Relaxed point defects in Ti5Si3 (P63/mcm)

Each is one defect in a periodic cell, named by the atoms that it adds and removes. Nearby atoms may have rearranged, and its site needn't be the most stable one. Unless it was free, the lattice is the bulk crystal's, which may come from another functional.

One interstitial Be atom (BeSi24Ti40, net moment 0.1 μB), relaxed in r2SCAN with the lattice free:
65
Lattice="-7.4527 0 -5.1396 7.4525 0 -5.1393 0 -12.9092 0" pbc="T T T"
Si 1.47 -10.361 -9.014
Ti -1.848 -6.434 -8.992
Si 0.82 -6.434 -8.972
Si 1.47 -2.507 -9.014
Ti 1.931 -12.889 -8.913
Ti -0.949 -11.217 -8.919
Ti -0.949 -1.652 -8.919
Ti -3.713 -10.754 -7.705
Ti 0.015 -8.595 -7.704
Ti 0.015 -4.274 -7.704
Ti -3.713 -2.114 -7.705
Si -4.53 -12.889 -6.382
Ti -1.861 -12.889 -6.416
Si 2.925 -12.889 -6.381
Ti 0.949 -11.267 -6.403
Si -1.447 -10.355 -6.401
Si 2.278 -8.96 -6.426
Si -5.165 -8.949 -6.414
Ti -2.781 -8.045 -6.415
Ti 4.671 -8.048 -6.427
Ti -5.577 -6.434 -6.417
Si -0.794 -6.434 -6.434
Ti 1.867 -6.434 -6.408
Ti -2.781 -4.824 -6.415
Ti 4.671 -4.82 -6.427
Si -5.165 -3.92 -6.414
Si 2.278 -3.909 -6.426
Si -1.447 -2.514 -6.401
Ti 0.949 -1.602 -6.403
Be -7.439 -12.889 -5.135
Ti -3.707 -10.722 -5.134
Ti 3.734 -10.722 -5.135
Ti -7.439 -8.567 -5.135
Ti 0.014 -8.575 -5.135
Ti -7.439 -4.302 -5.135
Ti 0.014 -4.294 -5.135
Ti -3.707 -2.147 -5.134
Ti 3.734 -2.147 -5.135
Si -2.898 -12.889 -3.888
Ti 1.888 -12.889 -3.853
Si 4.557 -12.889 -3.888
Ti -0.921 -11.267 -3.867
Si 1.474 -10.355 -3.868
Si 5.192 -8.949 -3.855
Ti 2.808 -8.045 -3.854
Ti -1.84 -6.434 -3.861
Ti 2.808 -4.824 -3.854
Si 5.192 -3.92 -3.855
Si 1.474 -2.514 -3.868
Ti -0.921 -1.602 -3.867
Si -2.251 -8.96 -3.844
Ti -4.644 -8.048 -3.843
Si 0.821 -6.434 -3.835
Ti -4.644 -4.82 -3.843
Si -2.251 -3.909 -3.844
Ti -3.713 -10.738 -2.565
Ti 0.013 -8.595 -2.566
Ti 0.013 -4.274 -2.566
Ti -3.713 -2.131 -2.565
Ti -1.903 -12.889 -1.356
Ti 0.976 -11.217 -1.351
Ti 0.976 -1.652 -1.351
Si -1.443 -10.361 -1.255
Si -0.793 -6.434 -1.298
Si -1.443 -2.507 -1.255
